Relaxed crystal structures

NaHSO4·H2O (Cc), relaxed in r2SCAN+rVV10:
{"group": "Cc", "cell": {"a": 7.728, "b": 7.677, "c": 7.876, "beta": 117.77}, "sites": [["Na", "4a", 0, 0.4727, 0], ["S", "4a", -0.0152, 0.1195, 0.2523], ["O", "4a", 0.1632, 1.032, 0.4292], ["O", "4a", 0.8411, -0.0173, 0.1578], ["O", "4a", 0.0754, 0.1827, 0.1367], ["O", "4a", 0.9115, 0.26, 0.3246], ["O", "4a", 0.0279, 0.6578, 0.249], ["H", "4a", 0.12, 0.9569, 0.5074], ["H", "4a", 0.1602, 0.6999, 0.2888], ["H", "4a", 0.9463, 0.7613, 0.2021]]}

NaHSO4 (P21/c), relaxed in r2SCAN+rVV10:
{"group": "P2_1/n", "cell": {"a": 8.72, "b": 6.866, "c": 5.566, "beta": 83.13}, "sites": [["Na", "2a", 0, 0, 0], ["Na", "2c", 0, 0.5, 0], ["S", "4e", 0.3676, 0.2585, 0.0194], ["O", "4e", 0.4582, 0.2521, 0.2229], ["O", "4e", 0.4572, 0.2523, 0.7828], ["O", "4e", 0.2682, 0.0669, 0.0335], ["O", "4e", 0.2593, 0.4238, 0.0399], ["H", "4e", 0.26, 0.0112, 0.2042]]}

NaClO4·H2O (C2/c), relaxed in r2SCAN+rVV10:
{"group": "C2/c", "cell": {"a": 7.387, "b": 7.931, "c": 7.979, "beta": 115.85}, "sites": [["Na", "4b", 0, 0.5, 0], ["Cl", "4e", 0, 0.1396, 0.25], ["O", "8f", 0.1503, 0.0348, 0.3894], ["O", "8f", 0.0949, 0.2462, 0.1634], ["O", "4e", 0, 0.6535, 0.25], ["H", "8f", 0.1156, 0.727, 0.2864]]}

NaClO4·H2O (C2/c), relaxed in r2SCAN+rVV10:
{"group": "C2/c", "cell": {"a": 15.423, "b": 5.42, "c": 11.09, "beta": 112.77}, "sites": [["Na", "4e", 0, 1.0139, 0.25], ["Na", "4d", 0.25, 0.25, 0.5], ["Cl", "8f", 0.1229, 0.5115, 0.1761], ["O", "8f", 0.0486, 0.3315, 0.1453], ["O", "8f", 0.0834, 0.7584, 0.1597], ["O", "8f", 0.1894, 0.4819, 0.3086], ["O", "8f", 0.1702, 0.4805, 0.0863], ["O", "8f", 0.1199, -0.0098, 0.4568], ["H", "8f", 0.1384, 0.8237, 0.4886], ["H", "8f", 0.0972, 0.0598, 0.52]]}

NaClO4 (Cmcm), relaxed in r2SCAN+rVV10:
{"group": "Cmcm", "cell": {"a": 6.965, "b": 6.299, "c": 6.97}, "sites": [["Na", "4c", 0, 0.6547, 0.25], ["Cl", "4c", 0, 0.1569, 0.25], ["O", "8g", 0.1684, 0.0221, 0.25], ["O", "8f", 0, 0.2922, 0.0825]]}

Na2(ClO4)2·H2O (C2/c), relaxed in r2SCAN+rVV10:
{"group": "C2/c", "cell": {"a": 6.993, "b": 6.363, "c": 16.242, "beta": 98.79}, "sites": [["Na", "8f", 0.0498, 0.6488, 0.1113], ["Cl", "8f", 0.057, 0.1616, 0.106], ["O", "8f", 0.2136, 0.0122, 0.1051], ["O", "8f", 0.8805, 0.0439, 0.1092], ["O", "8f", 0.0355, 0.291, 0.0321], ["O", "8f", 0.0979, 0.2964, 0.1782], ["O", "4e", 0, 0.7538, 0.25], ["H", "8f", 0.8917, 0.8451, 0.2305]]}

NaB(OH)4 (P212121), relaxed in r2SCAN+rVV10:
{"group": "P2_12_12_1", "cell": {"a": 5.628, "b": 8.632, "c": 6.596}, "sites": [["Na", "4a", 0.2136, 1.0094, -0.0042], ["B", "4a", 0.2496, 0.3714, 0.2435], ["O", "4a", 0.2701, 0.2887, 0.0452], ["O", "4a", 0.2383, 0.2605, 0.4136], ["O", "4a", 0.4489, 0.4795, 0.2707], ["O", "4a", 0.024, 0.4575, 0.2362], ["H", "4a", 0.433, 0.2623, 0.0118], ["H", "4a", 0.3995, 0.2517, 0.4652], ["H", "4a", 0.3856, 0.5671, 0.3464], ["H", "4a", 0.06, 0.5579, 0.1794]]}

NaClO4·H2O (Pna21), relaxed in r2SCAN+rVV10:
{"group": "Pna2_1", "cell": {"a": 8.068, "b": 7.683, "c": 6.939}, "sites": [["Na", "4a", 0.1117, 0.2465, 0.25], ["Cl", "4a", 0.8609, 0.8587, 0.2587], ["O", "4a", 0.7209, 0.97, 0.3052], ["O", "4a", 0.0109, 0.9598, 0.2515], ["O", "4a", 0.8752, 0.7258, 0.4075], ["O", "4a", 0.8318, 0.7741, 0.0766], ["O", "4a", 0.365, 0.1041, 0.2062], ["H", "4a", 0.3615, 0.9964, 0.2794], ["H", "4a", 0.3556, 0.067, 0.073]]}
